Relaxed crystal structures

Y2Co2SnC (Immm), relaxed in r2SCAN:
{"group": "Immm", "cell": {"a": 4.136, "b": 6.23, "c": 8.433}, "sites": [["Y", "4i", 0, 0, 0.3065], ["Co", "4g", 0, 0.224, 0], ["Sn", "2b", 0, 0.5, 0.5], ["C", "2d", 0.5, 0, 0.5]]}

SnCN2 (R-3m), relaxed in r2SCAN:
{"group": "R-3m", "cell": {"a": 3.861, "c": 15.081}, "sites": [["Sn", "3a", 0, 0, 0], ["C", "3b", 0, 0, 0.5], ["N", "6c", 0, 0, 0.4183]]}

Sr2Ir2SnC (Immm), relaxed in r2SCAN:
{"group": "Immm", "cell": {"a": 4.406, "b": 6.645, "c": 9.557}, "sites": [["Sr", "4i", 0, 0, 0.3112], ["Ir", "4g", 0, 0.2211, 0], ["Sn", "2b", 0, 0.5, 0.5], ["C", "2d", 0.5, 0, 0.5]]}

Na2Ir2SnC (Immm), relaxed in r2SCAN:
{"group": "Immm", "cell": {"a": 4.41, "b": 6.412, "c": 8.983}, "sites": [["Na", "4i", 0, 0, 0.3146], ["Ir", "4g", 0, 0.2184, 0], ["Sn", "2b", 0, 0.5, 0.5], ["C", "2d", 0.5, 0, 0.5]]}

Li4Ir3SnC (P3m1), relaxed in r2SCAN:
{"group": "P3m1", "cell": {"a": 5.65, "c": 4.578}, "sites": [["Sn", "1a", 0, 0, 0], ["Ir", "3d", 0.4908, 0.5092, 0.0144], ["Li", "1b", "1/3", "2/3", 0.494], ["Li", "3d", 0.8226, 0.1774, 0.5204], ["C", "1c", "2/3", "1/3", 0.2075]]}

Li4Ir3SnC (P3), relaxed in r2SCAN:
{"group": "P3", "cell": {"a": 5.645, "c": 4.586}, "sites": [["Li", "1a", 0, 0, 0], ["Li", "3d", 0.4897, 0.0242, 0.0297], ["Ir", "3d", 0.317, 0.1914, 0.5191], ["Sn", "1b", "1/3", "2/3", 0.5077], ["C", "1c", "2/3", "1/3", 0.7193]]}

Li4Ir3SnC (P63), relaxed in r2SCAN:
{"group": "P6_3", "cell": {"a": 5.661, "c": 9.163}, "sites": [["Sn", "2a", 0, 0, 0.995], ["Ir", "6c", 0.9796, 0.5164, 0.0119], ["C", "2b", "1/3", "2/3", 0.1037], ["Li", "2b", "2/3", "1/3", 0.2702], ["Li", "6c", 0.1751, 0.3522, 0.2574]]}

Li4Ir3SnC (R3), relaxed in r2SCAN:
{"group": "R3", "cell": {"a": 5.621, "c": 13.589}, "sites": [["Ir", "9b", 0.6833, 0.8106, 0], ["Sn", "3a", "2/3", "1/3", 0.9842], ["C", "3a", "1/3", "2/3", 0.0699], ["Li", "3a", 0, 0, 0.1727], ["Li", "9b", 0.5323, 1.0104, 0.1612]]}

Li3Ir3SnC (R3), relaxed in r2SCAN:
{"group": "R3", "cell": {"a": 5.464, "c": 13.516}, "sites": [["Ir", "9b", 0.6773, 0.7963, 0], ["Sn", "3a", "2/3", "1/3", 0.9465], ["C", "3a", "1/3", "2/3", 0.0814], ["Li", "9b", 0.7347, 0.0685, 0.1544]]}
